Relaxed structures from a DFT study of these cases:
- (dimethylamino)dimethyl(3,3,3-trifluoropropyl)silane adsorbed on amorphous SiO2 with 4.1 OH per nm²
- the reaction O-H* + SiMe2(C2H4CF3)(NMe2) → O-SiMe2(C2H4CF3)* + HNMe2 (SiMe2(C2H4CF3)(NMe2) = (dimethylamino)dimethyl(3,3,3-trifluoropropyl)silane) on amorphous SiO2 with 4.1 OH per nm²

They can include metastable forms and reference structures, such as a clean host or a free molecule. Learned potentials proposed many of the starting structures, and made any amorphous part.

A slab (C7F3H28NO60Si30), relaxed in r2SCAN+rVV10 with the first 34 atoms held:
129
Lattice="12.0481 0 0 -0.1842 12.0409 0 0 0 32.5" pbc="T T F"
H 6.495 8.504 6
H 1.397 2.37 6.221
H 5.891 4.253 6.189
H 11.44 11.547 6.236
O 0.269 11.59 6.618
O 0.771 2.226 6.933
O 8.161 3.645 7.092
H 10.634 4.226 7.212
Si 6.606 3.958 7.436
Si 6.571 8.685 7.449
Si 0.771 0.764 7.654
O 7.192 10.182 7.744
H 2.94 4.14 7.884
Si 9.444 3.98 8.027
O 5.941 2.668 8.148
O 7.549 7.546 8.092
O 5.076 8.57 8.086
O 2.237 0.405 8.21
O 6.488 5.182 8.481
O 9.145 0.083 8.704
O 11.695 0.874 8.784
O 9.067 5.368 8.81
O 3.884 10.753 8.875
O 9.703 2.679 8.951
Si 7.654 6.183 8.968
Si 7.948 10.878 9
Si 3.326 0.06 9.346
Si 10.2 1.178 9.301
Si 4.285 9.267 9.312
O 8.806 9.659 9.647
O 2.968 8.441 9.835
O 6.863 11.426 10.101
O 5.329 9.28 10.562
O 2.308 11.819 10.685
Si 3.015 4.298 9.328
O 3.029 5.894 9.455
O 4.474 1.161 9.662
Si 5.365 2.514 9.667
O 4.378 3.739 9.992
O 1.796 3.608 10.147
O 7.319 6.421 10.535
Si 2.856 7.019 10.569
O 6.539 2.63 10.794
O 10.358 1.099 10.904
Si 9.195 9.471 11.214
O 1.409 6.785 11.264
O 10.683 9.995 11.489
O 11.734 3.277 11.572
O 4.135 7.032 11.581
Si 1.303 3.319 11.665
O 8.999 7.959 11.714
Si 7.106 11.492 11.705
O 9.052 3.177 11.794
Si 10.461 2.357 11.931
Si 4.965 8.402 11.913
O 7.966 0.865 12.023
Si 7.611 2.438 11.998
Si 7.658 7.077 11.967
Si 2.006 0.285 12.137
O 8.176 10.36 12.105
O 1.959 1.918 12.194
O 0.33 11.789 12.375
O 6.409 7.991 12.498
O 1.708 4.581 12.637
Si 1.179 6.128 12.734
O 5.866 11.333 12.732
Si 11.424 10.572 12.802
O 3.978 9.265 12.854
O 7.948 6.032 13.158
O 11.722 6.162 13.334
O 2.761 11.63 13.267
O 10.737 1.812 13.424
O 0.23 9.319 13.357
O 7.102 2.765 13.498
O 1.975 7.184 13.698
O 10.347 11.208 13.862
Si 3.368 10.283 13.955
Si 1.172 8.455 14.359
H 7.975 10.363 14.435
Si 5.943 11.29 14.386
Si 10.268 0.675 14.463
H 2.671 2.426 14.728
Si 8.295 6.407 14.716
O 9.729 7.183 14.722
O 8.708 0.935 14.768
H 1.028 3.06 14.826
O 6.192 0.753 14.945
Si 7.36 1.863 14.85
Si 11.221 6.58 14.854
O 2.28 9.503 14.879
O 7.119 10.275 14.87
O 4.557 10.699 14.946
H 7.009 8.212 15.178
C 1.833 2.604 15.406
O 7.142 7.283 15.411
O 0.171 7.757 15.427
H 2.998 5.754 15.518
O 8.492 5.035 15.573
H 4.335 4.624 15.653
O 11.15 0.855 15.815
H 1.472 1.637 15.758
H 9.427 4.905 15.841
O 11.184 5.303 15.822
H 7.649 3.697 16.033
O 7.292 2.788 16.15
C 3.499 5.066 16.203
H -0.052 4.971 16.42
H 10.942 0.27 16.546
H 4.014 1.186 16.718
Si 2.374 3.71 16.799
H 3.927 5.652 17.019
H 5.163 2.451 17.129
C 4.359 1.83 17.531
H 11.881 2.639 17.46
N 0.9 4.457 17.483
H 1.718 6.367 17.841
F 5.986 0.183 18.007
C 3.22 2.669 18.114
C -0.014 3.494 18.119
H 11.064 3.97 18.288
C 1.104 5.626 18.349
C 4.995 0.922 18.546
H 2.478 2.003 18.567
H 0.136 6.083 18.573
H 3.603 3.306 18.918
F 4.107 0.051 19.078
H 0.367 3.145 19.086
H 1.582 5.358 19.299
F 5.531 1.604 19.58

A slab (C7F3H28NO60Si30), relaxed in r2SCAN+rVV10 with the first 34 atoms held:
129
Lattice="12.0481 0 0 -0.1842 12.0409 0 0 0 32.5" pbc="T T F"
H 6.495 8.504 6
H 1.397 2.37 6.221
H 5.891 4.253 6.189
H 11.44 11.547 6.236
O 0.269 11.59 6.618
O 0.771 2.226 6.933
O 8.161 3.645 7.092
H 10.634 4.226 7.212
Si 6.606 3.958 7.436
Si 6.571 8.685 7.449
Si 0.771 0.764 7.654
O 7.192 10.182 7.744
H 2.94 4.14 7.884
Si 9.444 3.98 8.027
O 5.941 2.668 8.148
O 7.549 7.546 8.092
O 5.076 8.57 8.086
O 2.237 0.405 8.21
O 6.488 5.182 8.481
O 9.145 0.083 8.704
O 11.695 0.874 8.784
O 9.067 5.368 8.81
O 3.884 10.753 8.875
O 9.703 2.679 8.951
Si 7.654 6.183 8.968
Si 7.948 10.878 9
Si 3.326 0.06 9.346
Si 10.2 1.178 9.301
Si 4.285 9.267 9.312
O 8.806 9.659 9.647
O 2.968 8.441 9.835
O 6.863 11.426 10.101
O 5.329 9.28 10.562
O 2.308 11.819 10.685
Si 3.012 4.302 9.328
O 3.029 5.899 9.447
O 4.474 1.162 9.661
Si 5.364 2.516 9.668
O 4.374 3.74 9.99
O 1.79 3.632 10.159
O 7.323 6.424 10.535
Si 2.86 7.017 10.567
O 6.535 2.636 10.797
O 10.351 1.095 10.904
Si 9.198 9.482 11.216
O 1.418 6.775 11.273
O 10.679 10.023 11.498
O 11.733 3.261 11.576
O 4.143 7.024 11.573
Si 1.3 3.317 11.673
O 9.008 7.966 11.713
Si 7.104 11.493 11.706
O 9.048 3.175 11.799
Si 10.454 2.347 11.938
Si 4.969 8.397 11.909
O 7.957 0.868 12.024
Si 7.605 2.44 12.004
Si 7.665 7.085 11.962
Si 2.024 0.293 12.139
O 8.179 10.366 12.107
O 1.985 1.927 12.186
O 0.343 11.812 12.381
O 6.415 7.996 12.494
O 1.686 4.572 12.666
Si 1.17 6.124 12.742
O 5.867 11.325 12.736
Si 11.435 10.596 12.804
O 3.976 9.242 12.857
O 7.946 6.042 13.158
O 2.789 11.615 13.244
O 11.704 6.175 13.33
O 0.254 9.333 13.324
O 10.724 1.805 13.429
O 7.089 2.764 13.503
O 1.962 7.176 13.715
Si 3.38 10.277 13.948
O 10.396 11.223 13.904
Si 1.174 8.472 14.345
Si 5.949 11.284 14.389
Si 10.264 0.687 14.504
H 8.009 10.411 14.529
Si 8.279 6.433 14.713
O 9.711 7.216 14.711
O 8.7 0.948 14.768
Si 11.205 6.623 14.834
F 1.562 1.391 14.896
Si 7.347 1.866 14.86
O 2.282 9.511 14.879
O 7.123 10.265 14.879
O 4.572 10.669 14.945
O 6.196 0.738 14.959
H 7.01 8.247 15.161
O 7.131 7.318 15.406
O 0.143 7.808 15.41
H 2.194 3.793 15.611
O 8.476 5.071 15.588
H 9.412 4.922 15.83
O 11.216 5.352 15.828
O 10.985 0.866 15.938
F 3.472 1.54 15.914
H 7.615 3.699 16.042
H 11.864 0.506 16.069
C 2.162 1.751 16.058
H 2.56 6.329 16.07
O 7.275 2.789 16.161
H 0.727 3.233 16.4
C 1.818 3.165 16.424
H 11.735 5.423 16.728
F 1.717 0.857 16.987
C 2.832 6.524 17.109
H 3.918 6.415 17.183
H 2.599 7.569 17.322
H 3.492 3.477 17.748
C 2.4 3.572 17.776
H 0.345 7.641 18.072
N 0.251 5.535 18.188
Si 2.019 5.335 18.281
H 10.768 6.981 18.261
H 11.817 3.505 18.544
H 2.059 2.881 18.552
H 10.449 4.617 18.586
C 11.812 6.868 18.572
C 11.502 4.499 18.859
H 11.861 7.022 19.657
H 11.577 4.564 19.952
C 2.6 5.618 20.032
H 3.672 5.42 20.112
H 2.437 6.651 20.347
H 2.091 4.965 20.743

A slab (C7F3H28NO60Si30), relaxed in r2SCAN+rVV10 with the first 34 atoms held:
129
Lattice="12.0481 0 0 -0.1842 12.0409 0 0 0 32.5" pbc="T T F"
H 6.495 8.504 6
H 1.397 2.37 6.221
H 5.891 4.253 6.189
H 11.44 11.547 6.236
O 0.269 11.59 6.618
O 0.771 2.226 6.933
O 8.161 3.645 7.092
H 10.634 4.226 7.212
Si 6.606 3.958 7.436
Si 6.571 8.685 7.449
Si 0.771 0.764 7.654
O 7.192 10.182 7.744
H 2.94 4.14 7.884
Si 9.444 3.98 8.027
O 5.941 2.668 8.148
O 7.549 7.546 8.092
O 5.076 8.57 8.086
O 2.237 0.405 8.21
O 6.488 5.182 8.481
O 9.145 0.083 8.704
O 11.695 0.874 8.784
O 9.067 5.368 8.81
O 3.884 10.753 8.875
O 9.703 2.679 8.951
Si 7.654 6.183 8.968
Si 7.948 10.878 9
Si 3.326 0.06 9.346
Si 10.2 1.178 9.301
Si 4.285 9.267 9.312
O 8.806 9.659 9.647
O 2.968 8.441 9.835
O 6.863 11.426 10.101
O 5.329 9.28 10.562
O 2.308 11.819 10.685
Si 3.012 4.302 9.328
O 3.031 5.899 9.446
O 4.474 1.161 9.661
Si 5.364 2.515 9.667
O 4.374 3.74 9.99
O 1.791 3.633 10.16
O 7.325 6.424 10.535
Si 2.86 7.017 10.567
O 6.536 2.636 10.794
O 10.351 1.095 10.904
Si 9.198 9.482 11.216
O 1.417 6.774 11.272
O 10.679 10.025 11.496
O 11.733 3.262 11.576
O 4.143 7.024 11.573
Si 1.3 3.318 11.674
O 9.008 7.967 11.713
Si 7.104 11.493 11.706
O 9.048 3.174 11.801
Si 10.455 2.347 11.938
Si 4.969 8.396 11.909
O 7.957 0.868 12.024
Si 7.605 2.44 12.003
Si 7.666 7.085 11.963
Si 2.025 0.293 12.139
O 8.179 10.366 12.107
O 1.985 1.928 12.188
O 0.343 11.814 12.381
O 6.415 7.995 12.494
O 1.685 4.573 12.668
Si 1.169 6.125 12.743
O 5.867 11.324 12.736
Si 11.434 10.598 12.803
O 3.976 9.242 12.856
O 7.948 6.043 13.159
O 2.791 11.616 13.243
O 11.704 6.176 13.332
O 0.254 9.335 13.322
O 10.727 1.805 13.429
O 7.086 2.766 13.5
O 1.961 7.179 13.713
Si 3.381 10.277 13.948
O 10.393 11.224 13.902
Si 1.174 8.475 14.344
Si 5.95 11.285 14.389
Si 10.261 0.688 14.503
H 8.01 10.41 14.525
Si 8.279 6.436 14.714
O 9.711 7.22 14.711
O 8.697 0.952 14.765
Si 11.205 6.627 14.836
F 1.573 1.388 14.913
Si 7.345 1.869 14.857
O 2.282 9.513 14.878
O 7.125 10.269 14.881
O 4.574 10.669 14.945
O 6.194 0.741 14.958
H 7.009 8.251 15.157
O 7.128 7.322 15.402
O 0.143 7.812 15.409
H 2.285 3.783 15.597
O 8.476 5.078 15.594
H 9.412 4.931 15.839
O 11.217 5.36 15.834
O 10.978 0.866 15.938
F 3.472 1.492 15.956
H 7.616 3.704 16.037
H 11.861 0.516 16.073
C 2.169 1.751 16.076
H 2.582 6.342 16.05
O 7.273 2.795 16.156
C 1.869 3.182 16.411
H 0.782 3.289 16.36
H 11.747 5.432 16.728
F 1.68 0.891 17.016
C 2.851 6.546 17.088
H 3.938 6.451 17.163
H 2.606 7.589 17.296
H 3.527 3.49 17.757
C 2.436 3.591 17.768
H 0.373 7.652 18.08
N 0.279 5.545 18.179
Si 2.049 5.356 18.266
H 10.797 6.991 18.266
H 2.079 2.906 18.543
H 11.837 3.513 18.511
H 10.481 4.636 18.614
C 11.84 6.875 18.575
C 11.54 4.504 18.854
H 11.891 7.022 19.66
H 11.646 4.546 19.945
C 2.633 5.648 20.014
H 3.708 5.468 20.089
H 2.453 6.678 20.331
H 2.138 4.985 20.728

A slab (C7F3H28NO60Si30), relaxed in r2SCAN+rVV10 with the first 34 atoms held:
129
Lattice="12.0481 0 0 -0.1842 12.0409 0 0 0 32.5" pbc="T T F"
H 6.495 8.504 6
H 1.397 2.37 6.221
H 5.891 4.253 6.189
H 11.44 11.547 6.236
O 0.269 11.59 6.618
O 0.771 2.226 6.933
O 8.161 3.645 7.092
H 10.634 4.226 7.212
Si 6.606 3.958 7.436
Si 6.571 8.685 7.449
Si 0.771 0.764 7.654
O 7.192 10.182 7.744
H 2.94 4.14 7.884
Si 9.444 3.98 8.027
O 5.941 2.668 8.148
O 7.549 7.546 8.092
O 5.076 8.57 8.086
O 2.237 0.405 8.21
O 6.488 5.182 8.481
O 9.145 0.083 8.704
O 11.695 0.874 8.784
O 9.067 5.368 8.81
O 3.884 10.753 8.875
O 9.703 2.679 8.951
Si 7.654 6.183 8.968
Si 7.948 10.878 9
Si 3.326 0.06 9.346
Si 10.2 1.178 9.301
Si 4.285 9.267 9.312
O 8.806 9.659 9.647
O 2.968 8.441 9.835
O 6.863 11.426 10.101
O 5.329 9.28 10.562
O 2.308 11.819 10.685
Si 3.013 4.293 9.328
O 3.012 5.889 9.458
O 4.471 1.164 9.661
Si 5.364 2.516 9.669
O 4.381 3.746 9.991
O 1.803 3.58 10.139
O 7.325 6.416 10.539
Si 2.848 7.019 10.568
O 6.528 2.628 10.805
O 10.348 1.09 10.902
Si 9.194 9.476 11.218
O 1.403 6.782 11.269
O 11.726 3.27 11.54
O 10.677 10.001 11.518
O 4.132 7.029 11.575
Si 1.293 3.304 11.654
O 8.999 7.962 11.716
Si 7.106 11.495 11.705
O 9.044 3.182 11.769
Si 10.45 2.358 11.914
Si 4.959 8.402 11.91
O 7.962 0.867 12.033
Si 7.61 2.441 12.002
Si 7.655 7.083 11.968
Si 2.011 0.278 12.141
O 8.175 10.365 12.105
O 1.944 1.912 12.211
O 0.337 11.781 12.381
O 6.404 7.995 12.49
O 1.691 4.567 12.62
Si 1.186 6.115 12.739
O 5.863 11.334 12.73
Si 11.424 10.578 12.828
O 3.974 9.26 12.852
O 7.936 6.061 13.184
O 11.723 6.126 13.343
O 2.769 11.623 13.267
O 10.721 1.828 13.406
O 0.224 9.318 13.382
O 7.128 2.774 13.509
H 3.984 3.685 13.539
O 1.968 7.181 13.694
O 10.388 11.238 13.911
H 4.452 5.917 14.011
Si 3.372 10.277 13.96
Si 1.178 8.446 14.368
Si 5.951 11.295 14.381
Si 10.3 0.714 14.501
H 3.04 2.679 14.635
C 3.851 3.408 14.589
H 8.038 10.502 14.601
Si 8.244 6.49 14.736
O 8.738 0.965 14.804
Si 11.209 6.588 14.832
O 9.723 7.182 14.754
Si 7.38 1.873 14.865
H 4.778 2.918 14.914
O 2.294 9.484 14.884
O 7.137 10.293 14.875
O 4.574 10.688 14.94
O 6.219 0.749 14.952
C 4.495 5.654 15.073
H 7.089 8.41 15.128
H 5.528 5.351 15.303
N 3.535 4.596 15.371
O 7.145 7.47 15.364
O 0.166 7.734 15.423
H 4.28 6.555 15.65
O 8.327 5.148 15.659
O 11.11 5.293 15.822
O 11.102 0.947 15.874
H 11.837 4.668 15.878
H 11.951 0.521 16.026
H 9.231 4.954 15.956
F 1.753 0.082 16.092
H 7.529 3.73 16.054
O 7.279 2.79 16.166
H 1.556 2.676 16.368
H 3.858 1.476 16.615
Si 3.198 4.391 17.07
C 2.209 2.788 17.242
H 1.225 5.937 17.23
C 2.323 0.261 17.337
C 3.093 1.546 17.394
H 2.739 6.787 17.494
F 2.902 11.226 17.552
C 2.212 5.849 17.687
H 5.413 3.451 17.754
H 5.34 5.19 18.01
H 1.545 2.866 18.108
C 4.763 4.264 18.087
F 1.3 0.213 18.209
H 3.617 1.554 18.352
H 2.07 5.78 18.769
H 4.541 4.111 19.147

A slab (C7F3H28NO60Si30), relaxed in r2SCAN+rVV10 with the first 34 atoms held:
129
Lattice="12.0481 0 0 -0.1842 12.0409 0 0 0 32.5" pbc="T T F"
H 6.495 8.504 6
H 1.397 2.37 6.221
H 5.891 4.253 6.189
H 11.44 11.547 6.236
O 0.269 11.59 6.618
O 0.771 2.226 6.933
O 8.161 3.645 7.092
H 10.634 4.226 7.212
Si 6.606 3.958 7.436
Si 6.571 8.685 7.449
Si 0.771 0.764 7.654
O 7.192 10.182 7.744
H 2.94 4.14 7.884
Si 9.444 3.98 8.027
O 5.941 2.668 8.148
O 7.549 7.546 8.092
O 5.076 8.57 8.086
O 2.237 0.405 8.21
O 6.488 5.182 8.481
O 9.145 0.083 8.704
O 11.695 0.874 8.784
O 9.067 5.368 8.81
O 3.884 10.753 8.875
O 9.703 2.679 8.951
Si 7.654 6.183 8.968
Si 7.948 10.878 9
Si 3.326 0.06 9.346
Si 10.2 1.178 9.301
Si 4.285 9.267 9.312
O 8.806 9.659 9.647
O 2.968 8.441 9.835
O 6.863 11.426 10.101
O 5.329 9.28 10.562
O 2.308 11.819 10.685
Si 3.015 4.298 9.328
O 3.032 5.894 9.453
O 4.474 1.161 9.662
Si 5.365 2.514 9.667
O 4.377 3.739 9.992
O 1.795 3.61 10.149
O 7.319 6.421 10.535
Si 2.857 7.018 10.567
O 6.54 2.633 10.792
O 10.358 1.099 10.904
Si 9.194 9.472 11.215
O 1.409 6.781 11.261
O 10.681 9.998 11.491
O 11.735 3.274 11.576
O 4.135 7.032 11.58
Si 1.304 3.319 11.668
O 8.998 7.96 11.715
Si 7.105 11.494 11.705
O 9.053 3.176 11.797
Si 10.461 2.355 11.933
Si 4.964 8.402 11.913
O 7.967 0.866 12.019
Si 7.611 2.438 11.996
Si 7.657 7.077 11.967
Si 2.008 0.285 12.137
O 8.174 10.36 12.106
O 1.962 1.919 12.196
O 0.33 11.791 12.373
O 6.408 7.991 12.498
O 1.707 4.58 12.64
Si 1.178 6.127 12.732
O 5.865 11.337 12.732
Si 11.424 10.575 12.803
O 3.978 9.265 12.854
O 7.947 6.032 13.157
O 11.721 6.162 13.33
O 2.761 11.629 13.268
O 10.737 1.809 13.427
O 0.23 9.32 13.355
O 7.096 2.764 13.495
O 1.973 7.186 13.695
O 10.353 11.213 13.865
Si 3.366 10.282 13.955
Si 1.17 8.456 14.358
H 7.968 10.356 14.416
Si 5.94 11.293 14.386
Si 10.258 0.676 14.467
Si 8.293 6.407 14.716
O 9.728 7.182 14.721
O 8.694 0.926 14.757
Si 7.353 1.862 14.846
H 2.671 2.354 14.765
H 1.035 3.01 14.836
O 6.181 0.755 14.948
Si 11.22 6.579 14.85
O 2.28 9.502 14.879
O 7.118 10.279 14.868
O 4.556 10.697 14.947
H 7.005 8.211 15.176
C 1.833 2.564 15.434
O 7.14 7.283 15.41
O 0.17 7.755 15.425
H 2.983 5.745 15.476
H 4.315 4.606 15.572
O 8.491 5.036 15.574
O 11.11 0.859 15.838
H 1.46 1.614 15.817
H 9.427 4.906 15.84
O 11.183 5.3 15.817
H 7.656 3.698 16.026
O 7.301 2.788 16.146
C 3.5 5.055 16.147
H -0.049 4.969 16.408
H 10.749 0.429 16.616
H 4.036 1.168 16.795
Si 2.385 3.711 16.789
H 3.958 5.641 16.947
H 5.162 2.49 17.072
C 4.396 1.874 17.547
H 11.907 2.65 17.503
N 0.918 4.471 17.47
H 1.741 6.388 17.778
F 6.092 0.307 18.051
C 3.257 2.717 18.125
C 0.014 3.522 18.14
H 11.092 3.997 18.307
C 1.13 5.659 18.308
H 0.165 6.123 18.529
C 5.108 1.057 18.589
H 2.533 2.06 18.617
H 3.649 3.388 18.897
H 0.407 3.196 19.109
F 4.275 0.205 19.23
H 1.616 5.412 19.26
F 5.677 1.828 19.541

A slab (C7F3H28NO60Si30), relaxed in r2SCAN+rVV10 with the first 34 atoms held:
129
Lattice="12.0481 0 0 -0.1842 12.0409 0 0 0 32.5" pbc="T T F"
H 6.495 8.504 6
H 1.397 2.37 6.221
H 5.891 4.253 6.189
H 11.44 11.547 6.236
O 0.269 11.59 6.618
O 0.771 2.226 6.933
O 8.161 3.645 7.092
H 10.634 4.226 7.212
Si 6.606 3.958 7.436
Si 6.571 8.685 7.449
Si 0.771 0.764 7.654
O 7.192 10.182 7.744
H 2.94 4.14 7.884
Si 9.444 3.98 8.027
O 5.941 2.668 8.148
O 7.549 7.546 8.092
O 5.076 8.57 8.086
O 2.237 0.405 8.21
O 6.488 5.182 8.481
O 9.145 0.083 8.704
O 11.695 0.874 8.784
O 9.067 5.368 8.81
O 3.884 10.753 8.875
O 9.703 2.679 8.951
Si 7.654 6.183 8.968
Si 7.948 10.878 9
Si 3.326 0.06 9.346
Si 10.2 1.178 9.301
Si 4.285 9.267 9.312
O 8.806 9.659 9.647
O 2.968 8.441 9.835
O 6.863 11.426 10.101
O 5.329 9.28 10.562
O 2.308 11.819 10.685
Si 3.013 4.293 9.327
O 3.01 5.889 9.459
O 4.471 1.165 9.661
Si 5.364 2.516 9.669
O 4.381 3.747 9.991
O 1.802 3.58 10.138
O 7.324 6.416 10.539
Si 2.848 7.02 10.569
O 6.527 2.627 10.807
O 10.347 1.089 10.902
Si 9.194 9.475 11.218
O 1.404 6.786 11.272
O 11.723 3.271 11.538
O 10.677 9.999 11.516
O 4.132 7.03 11.574
Si 1.29 3.305 11.652
O 8.998 7.961 11.716
Si 7.106 11.493 11.705
O 9.043 3.181 11.771
Si 10.449 2.357 11.914
Si 4.958 8.403 11.911
O 7.96 0.866 12.036
Si 7.609 2.439 12.005
Si 7.654 7.082 11.969
Si 2.01 0.279 12.14
O 8.176 10.364 12.105
O 1.94 1.912 12.208
O 0.336 11.78 12.378
O 6.403 7.995 12.491
O 1.688 4.568 12.618
Si 1.186 6.117 12.74
O 5.863 11.329 12.729
Si 11.426 10.576 12.826
O 3.971 9.26 12.852
O 7.937 6.06 13.183
O 11.722 6.129 13.345
O 2.768 11.625 13.268
O 10.725 1.827 13.404
O 0.228 9.317 13.377
O 7.13 2.772 13.514
H 3.889 3.563 13.53
O 1.968 7.18 13.699
H 4.424 5.815 13.89
O 10.389 11.236 13.909
Si 3.371 10.278 13.961
Si 1.178 8.448 14.369
Si 5.954 11.288 14.38
Si 10.306 0.712 14.501
C 3.809 3.334 14.597
H 8.036 10.477 14.577
H 2.991 2.621 14.718
Si 8.244 6.484 14.738
O 8.747 0.968 14.811
Si 11.209 6.591 14.834
O 9.721 7.181 14.757
Si 7.384 1.869 14.867
H 4.745 2.841 14.891
O 2.292 9.488 14.886
O 7.138 10.282 14.869
O 4.575 10.686 14.94
O 6.227 0.742 14.951
C 4.525 5.58 14.955
H 5.56 5.249 15.127
H 7.082 8.398 15.136
N 3.558 4.56 15.342
O 7.142 7.458 15.37
O 0.162 7.741 15.422
H 4.375 6.503 15.518
O 8.331 5.139 15.655
O 11.116 5.296 15.824
O 11.117 0.943 15.87
H 11.841 4.667 15.866
H 11.979 0.541 16.009
H 9.236 4.946 15.952
F 1.819 0.177 16.102
H 7.526 3.723 16.061
O 7.274 2.783 16.17
H 1.576 2.734 16.476
H 3.919 1.543 16.696
Si 3.256 4.445 17.055
H 1.259 5.955 17.232
C 2.267 2.856 17.319
H 2.763 6.86 17.306
C 2.36 0.328 17.363
C 3.14 1.606 17.461
C 2.279 5.931 17.618
F 2.925 11.283 17.576
H 5.471 3.525 17.754
H 5.424 5.277 17.903
C 4.838 4.365 18.048
F 1.316 0.275 18.21
H 1.641 2.962 18.21
H 3.647 1.592 18.428
H 2.219 5.953 18.709
H 4.632 4.28 19.119

A slab (C5F3H21O60Si30), relaxed in r2SCAN+rVV10 with the first 34 atoms held:
119
Lattice="12.0481 0 0 -0.1842 12.0409 0 0 0 32.5" pbc="T T F"
H 6.495 8.504 6
H 1.397 2.37 6.221
H 5.891 4.253 6.189
H 11.44 11.547 6.236
O 0.269 11.59 6.618
O 0.771 2.226 6.933
O 8.161 3.645 7.092
H 10.634 4.226 7.212
Si 6.606 3.958 7.436
Si 6.571 8.685 7.449
Si 0.771 0.764 7.654
O 7.192 10.182 7.744
H 2.94 4.14 7.884
Si 9.444 3.98 8.027
O 5.941 2.668 8.148
O 7.549 7.546 8.092
O 5.076 8.57 8.086
O 2.237 0.405 8.21
O 6.488 5.182 8.481
O 9.145 0.083 8.704
O 11.695 0.874 8.784
O 9.067 5.368 8.81
O 3.884 10.753 8.875
O 9.703 2.679 8.951
Si 7.654 6.183 8.968
Si 7.948 10.878 9
Si 3.326 0.06 9.346
Si 10.2 1.178 9.301
Si 4.285 9.267 9.312
O 8.806 9.659 9.647
O 2.968 8.441 9.835
O 6.863 11.426 10.101
O 5.329 9.28 10.562
O 2.308 11.819 10.685
Si 3.009 4.299 9.33
O 3.017 5.895 9.456
O 4.473 1.162 9.661
Si 5.36 2.517 9.665
O 4.378 3.745 9.989
O 1.798 3.604 10.155
O 7.314 6.435 10.528
Si 2.851 7.019 10.573
O 6.531 2.626 10.798
O 10.336 1.09 10.904
Si 9.203 9.475 11.214
O 1.411 6.784 11.28
O 10.681 10.016 11.5
O 11.732 3.259 11.56
O 4.14 7.027 11.574
Si 1.301 3.317 11.675
O 9.003 7.965 11.716
Si 7.104 11.482 11.701
O 9.042 3.17 11.786
Si 10.454 2.351 11.928
Si 4.965 8.397 11.912
Si 7.604 2.439 11.998
Si 7.661 7.081 11.961
Si 2.014 0.29 12.14
O 7.932 0.86 12.067
O 8.184 10.365 12.106
O 1.97 1.922 12.204
O 0.333 11.809 12.381
O 6.411 7.992 12.503
O 1.693 4.577 12.647
O 5.855 11.279 12.708
Si 1.171 6.125 12.753
Si 11.424 10.595 12.814
O 3.972 9.251 12.856
O 7.951 6.008 13.121
O 11.71 6.165 13.343
O 2.77 11.624 13.265
O 10.713 1.814 13.419
O 0.239 9.341 13.353
O 7.099 2.779 13.506
O 1.962 7.186 13.714
O 10.366 11.239 13.889
Si 3.356 10.269 13.954
Si 1.157 8.459 14.365
H 7.982 10.287 14.418
Si 5.949 11.228 14.351
Si 10.286 0.703 14.511
Si 8.302 6.296 14.697
O 9.702 7.123 14.744
O 8.732 1.013 14.844
Si 7.346 1.842 14.824
O 6.209 0.701 14.898
Si 11.217 6.575 14.87
O 2.273 9.502 14.886
O 7.126 10.236 14.861
O 4.562 10.674 14.941
F 2.208 2.276 15.17
H 6.965 8.038 15.222
O 7.121 7.11 15.438
O 0.131 7.785 15.417
O 8.619 4.915 15.466
H 7.949 4.251 15.706
O 11.049 0.879 15.912
O 11.361 5.331 15.881
H 11.961 0.594 16.019
H 10.556 4.802 15.967
H 4.271 0.946 16.1
O 7.163 2.798 16.109
H 4.335 3.499 16.062
F 1.789 0.409 16.194
C 2.329 1.665 16.359
C 3.747 1.564 16.829
C 4.412 2.93 16.995
F 1.526 2.305 17.222
Si 6.221 2.88 17.498
H 3.869 3.515 17.745
H 6.465 5.332 17.687
H 3.725 1.01 17.77
H 6.347 0.459 17.997
C 6.708 4.469 18.312
C 6.599 1.381 18.525
H 7.783 4.496 18.504
H 7.662 1.342 18.775
H 6.193 4.593 19.267
H 6.037 1.391 19.462
